Relaxed structures: P63/mmc Li3As(0001) on Fd-3m Si(110)

5 cells of Li3As(0001) on 4 of Si(110), with [1-100] along [1-10]; the film is strained by +2.1% and +0.0% in the plane and +0.1% along its normal. The learned potential PET-MAD placed the film on the substrate, for up to three pairs of terminations. DFT then relaxed up to 6 Å on each side of the interface, with the rest of the substrate held and the rest of the film rigid, and the same atoms of each slab alone.

The interface (30 As, 8 H, 90 Li and 96 Si atoms), relaxed in r2SCAN+rVV10:
224
Lattice="-7.6806 0 0 -3.8403 -10.862 0 0 0 60.48" pbc="T T F"
H -7.673 -8.639 7.471
H -3.832 -8.639 7.471
H -9.589 -6.282 7.471
H -5.749 -6.282 7.471
H -7.673 -3.208 7.471
H -3.832 -3.208 7.471
H -5.749 -0.851 7.471
H -1.909 -0.851 7.471
Si -9.593 -10.842 8.687
Si -5.753 -10.842 8.687
Si -7.672 -9.507 8.688
Si -3.832 -9.507 8.688
Si -5.753 -5.411 8.687
Si -1.913 -5.411 8.687
Si -7.672 -4.076 8.688
Si -3.832 -4.076 8.688
Si -7.675 -8.139 10.587
Si -3.834 -8.139 10.587
Si -9.594 -6.785 10.586
Si -5.754 -6.785 10.586
Si -7.675 -2.708 10.587
Si -3.835 -2.708 10.587
Si -5.754 -1.354 10.586
Si -1.913 -1.354 10.586
Si -9.598 -10.858 12.501
Si -5.758 -10.858 12.501
Si -7.677 -9.503 12.5
Si -3.836 -9.503 12.5
Si -9.598 -5.427 12.501
Si -5.758 -5.427 12.501
Si -7.677 -4.072 12.5
Si -3.836 -4.072 12.5
Si -7.681 -8.146 14.414
Si -3.84 -8.146 14.414
Si -9.601 -6.789 14.414
Si -5.76 -6.789 14.414
Si -7.681 -2.716 14.414
Si -3.84 -2.716 14.414
Si -5.76 -1.358 14.414
Si -1.92 -1.358 14.414
Si -7.681 -9.504 16.335
Si -3.84 -9.504 16.335
Si -5.76 -5.431 16.335
Si -1.92 -5.431 16.335
Si -7.681 -4.073 16.335
Si -3.84 -4.073 16.335
Si -5.76 0 16.335
Si -1.92 0 16.335
Si -7.681 -8.146 18.255
Si -3.84 -8.146 18.255
Si -9.601 -6.789 18.255
Si -5.76 -6.789 18.255
Si -7.681 -2.716 18.255
Si -3.84 -2.716 18.255
Si -5.76 -1.358 18.255
Si -1.92 -1.358 18.255
Si -7.681 -9.504 20.175
Si -3.84 -9.504 20.175
Si -5.76 -5.431 20.175
Si -1.92 -5.431 20.175
Si -7.681 -4.073 20.175
Si -3.84 -4.073 20.175
Si -5.76 0 20.175
Si -1.92 0 20.175
Si -7.681 -8.146 22.095
Si -3.84 -8.146 22.095
Si -9.601 -6.789 22.095
Si -5.76 -6.789 22.095
Si -7.681 -2.716 22.095
Si -3.84 -2.716 22.095
Si -5.76 -1.358 22.095
Si -1.92 -1.358 22.095
Si -7.681 -9.504 24.015
Si -3.84 -9.504 24.015
Si -5.76 -5.431 24.015
Si -1.92 -5.431 24.015
Si -7.681 -4.073 24.015
Si -3.84 -4.073 24.015
Si -5.76 0 24.015
Si -1.92 0 24.015
Si -9.633 -6.801 25.917
Si -5.732 -6.822 25.95
Si -7.659 -2.673 25.86
Si -1.905 -1.352 25.899
Si -3.828 -8.213 26.012
Si -7.695 -8.149 25.952
Si -3.836 -2.686 25.975
Si -5.754 -1.329 25.997
Si -1.918 -5.34 27.732
Si -7.668 -4.047 27.708
Si -7.696 -9.639 27.8
Si -5.722 -5.317 27.771
Si -1.911 -0.082 27.852
Si -3.833 -9.581 28.007
Si -3.824 -3.963 27.981
Si -5.779 -0.122 28.091
Si -7.645 -8.041 29.461
Si -5.745 -6.819 29.519
Si -9.49 -6.647 29.626
Si -7.738 -2.962 29.731
Si -3.712 -8.002 29.819
Si -1.788 -1.4 29.752
Si -3.753 -2.688 30.097
Si -5.925 -1.564 30.145
Li -7.444 -10.563 30.463
Li -3.846 -5.714 31.009
Li -4.547 -10.351 31.237
Li -8.768 -4.662 31.193
Li -8.548 -7.784 31.774
Li -6.106 -3.806 31.759
Li -5.938 -7.857 31.995
As -3.436 -8.08 32.344
Li -1.922 -1.453 32.287
As -3.368 -3.67 32.35
As -6.878 -1.28 32.481
Li -9.518 -10.026 32.743
As -7.008 -10.05 32.829
As -7.258 -5.81 32.891
Li -2.091 -5.908 33.042
Li -4.456 -1.453 33.491
Li -4.859 -5.699 33.699
Li -8.034 -3.531 33.727
Li -4.643 -9.973 33.815
Li -7.609 -7.956 34.106
Li -3.14 -7.938 35.138
Li -3.19 -3.512 35.11
Li -6.846 -1.295 35.128
Li -7.035 -10.246 35.265
Li -7.087 -5.664 35.324
Li -9.516 -10.078 36.459
As -4.385 -10.079 36.458
As -8.225 -7.907 36.458
Li -5.676 -7.905 36.459
Li -9.516 -5.733 36.459
As -4.385 -5.734 36.458
As -8.225 -3.562 36.458
Li -5.676 -3.56 36.459
As -4.385 -1.39 36.458
Li -1.835 -1.388 36.459
Li -6.967 -10.079 37.748
Li -3.127 -7.906 37.748
Li -6.967 -5.734 37.748
Li -3.127 -3.561 37.748
Li -6.967 -1.389 37.748
Li -4.406 -10.08 39.046
Li -8.246 -7.907 39.046
Li -4.406 -5.735 39.046
Li -8.246 -3.563 39.046
Li -4.406 -1.39 39.046
Li -9.536 -10.079 40.335
As -6.986 -10.077 40.336
Li -5.696 -7.907 40.335
As -3.145 -7.905 40.336
Li -9.536 -5.734 40.335
As -6.986 -5.733 40.336
Li -5.696 -3.562 40.335
As -3.145 -3.56 40.336
As -6.986 -1.388 40.336
Li -1.855 -1.39 40.335
Li -4.405 -10.078 41.625
Li -8.245 -7.906 41.625
Li -4.405 -5.734 41.625
Li -8.245 -3.561 41.625
Li -4.405 -1.389 41.625
Li -6.967 -10.078 42.926
Li -3.127 -7.906 42.926
Li -6.967 -5.734 42.926
Li -3.127 -3.561 42.926
Li -6.967 -1.389 42.926
Li -9.516 -10.078 44.215
As -4.385 -10.079 44.214
As -8.225 -7.907 44.214
Li -5.676 -7.905 44.215
Li -9.516 -5.733 44.215
As -4.385 -5.734 44.214
As -8.225 -3.562 44.214
Li -5.676 -3.56 44.215
As -4.385 -1.39 44.214
Li -1.835 -1.388 44.215
Li -6.967 -10.079 45.504
Li -3.127 -7.906 45.504
Li -6.967 -5.734 45.504
Li -3.127 -3.561 45.504
Li -6.967 -1.389 45.504
Li -4.406 -10.08 46.803
Li -8.246 -7.907 46.803
Li -4.406 -5.735 46.803
Li -8.246 -3.563 46.803
Li -4.406 -1.39 46.803
Li -9.536 -10.079 48.092
As -6.986 -10.077 48.092
Li -5.696 -7.907 48.092
As -3.145 -7.905 48.092
Li -9.536 -5.734 48.092
As -6.986 -5.733 48.092
Li -5.696 -3.562 48.092
As -3.145 -3.56 48.092
As -6.986 -1.388 48.092
Li -1.855 -1.39 48.092
Li -4.404 -10.078 49.376
Li -8.244 -7.906 49.376
Li -4.404 -5.733 49.376
Li -8.244 -3.561 49.376
Li -4.404 -1.389 49.376
Li -6.967 -10.081 50.629
Li -3.127 -7.908 50.629
Li -6.967 -5.736 50.629
Li -3.127 -3.563 50.629
Li -6.967 -1.391 50.629
Li -9.504 -10.079 51.862
Li -5.663 -7.907 51.862
Li -9.504 -5.734 51.862
Li -5.663 -3.562 51.862
Li -1.823 -1.389 51.862
As -4.373 -10.081 51.981
As -8.213 -7.908 51.981
As -4.373 -5.736 51.981
As -8.213 -3.564 51.981
As -4.373 -1.391 51.981
Li -6.961 -10.079 53.121
Li -3.121 -7.907 53.121
Li -6.961 -5.734 53.121
Li -3.121 -3.562 53.121
Li -6.961 -1.39 53.121

The strained slab of P63/mmc Li3As(0001) alone (30 As and 90 Li atoms), relaxed in r2SCAN+rVV10:
120
Lattice="-7.6806 0 0 -3.8403 -10.862 0 0 0 35.84" pbc="T T F"
Li -4.365 -10.049 7.073
Li -8.222 -7.882 7.074
Li -4.375 -5.706 7.076
Li -8.202 -3.533 7.073
Li -4.384 -1.356 7.075
As -6.957 -10.051 8.221
As -3.117 -7.878 8.215
As -6.956 -5.706 8.217
As -3.117 -3.534 8.214
As -6.956 -1.361 8.219
Li -5.667 -7.877 8.332
Li -9.507 -5.705 8.333
Li -5.666 -3.533 8.338
Li -1.829 -1.363 8.33
Li -9.51 -10.05 8.352
Li -4.377 -10.052 9.567
Li -8.199 -7.877 9.567
Li -4.364 -5.699 9.567
Li -8.209 -3.53 9.567
Li -4.368 -1.355 9.567
Li -6.932 -10.046 10.824
Li -3.091 -7.875 10.819
Li -6.931 -5.701 10.822
Li -3.091 -3.527 10.818
Li -6.928 -1.359 10.824
Li -9.473 -10.042 12.105
As -4.342 -10.044 12.104
As -8.183 -7.872 12.104
Li -5.633 -7.87 12.105
Li -9.473 -5.698 12.105
As -4.342 -5.699 12.104
As -8.183 -3.527 12.104
Li -5.633 -3.525 12.105
As -4.342 -1.355 12.104
Li -1.793 -1.353 12.105
Li -6.925 -10.043 13.394
Li -3.084 -7.871 13.394
Li -6.925 -5.699 13.394
Li -3.084 -3.526 13.394
Li -6.925 -1.354 13.394
Li -4.363 -10.045 14.693
Li -8.204 -7.872 14.693
Li -4.363 -5.7 14.693
Li -8.204 -3.527 14.693
Li -4.363 -1.355 14.693
Li -9.493 -10.044 15.981
As -6.943 -10.042 15.982
Li -5.653 -7.872 15.981
As -3.103 -7.87 15.982
Li -9.493 -5.699 15.981
As -6.943 -5.697 15.982
Li -5.653 -3.527 15.981
As -3.103 -3.525 15.982
As -6.943 -1.353 15.982
Li -1.813 -1.354 15.981
Li -4.362 -10.043 17.271
Li -8.203 -7.871 17.271
Li -4.362 -5.698 17.271
Li -8.203 -3.526 17.271
Li -4.362 -1.354 17.271
Li -6.924 -10.043 18.572
Li -3.084 -7.871 18.572
Li -6.924 -5.698 18.572
Li -3.084 -3.526 18.572
Li -6.924 -1.354 18.572
Li -9.473 -10.042 19.861
As -4.342 -10.044 19.86
As -8.183 -7.872 19.86
Li -5.633 -7.87 19.861
Li -9.473 -5.698 19.861
As -4.342 -5.699 19.86
As -8.183 -3.527 19.86
Li -5.633 -3.525 19.861
As -4.342 -1.355 19.86
Li -1.793 -1.353 19.861
Li -6.925 -10.043 21.15
Li -3.084 -7.871 21.15
Li -6.925 -5.699 21.15
Li -3.084 -3.526 21.15
Li -6.925 -1.354 21.15
Li -4.363 -10.045 22.449
Li -8.204 -7.872 22.449
Li -4.363 -5.7 22.449
Li -8.204 -3.527 22.449
Li -4.363 -1.355 22.449
Li -9.493 -10.044 23.738
As -6.943 -10.042 23.738
Li -5.653 -7.872 23.738
As -3.103 -7.87 23.738
Li -9.493 -5.699 23.738
As -6.943 -5.697 23.738
Li -5.653 -3.527 23.738
As -3.103 -3.525 23.738
As -6.943 -1.353 23.738
Li -1.813 -1.354 23.738
Li -4.361 -10.043 25.022
Li -8.202 -7.87 25.022
Li -4.361 -5.698 25.022
Li -8.202 -3.526 25.022
Li -4.361 -1.353 25.022
Li -6.924 -10.045 26.275
Li -3.084 -7.873 26.275
Li -6.924 -5.7 26.275
Li -3.084 -3.528 26.275
Li -6.924 -1.356 26.275
Li -9.461 -10.044 27.508
Li -5.621 -7.871 27.508
Li -9.461 -5.699 27.508
Li -5.621 -3.527 27.508
Li -1.781 -1.354 27.508
As -4.33 -10.046 27.627
As -8.171 -7.873 27.627
As -4.33 -5.701 27.627
As -8.171 -3.528 27.627
As -4.33 -1.356 27.627
Li -6.918 -10.044 28.767
Li -3.078 -7.872 28.767
Li -6.918 -5.699 28.767
Li -3.078 -3.527 28.767
Li -6.918 -1.354 28.767
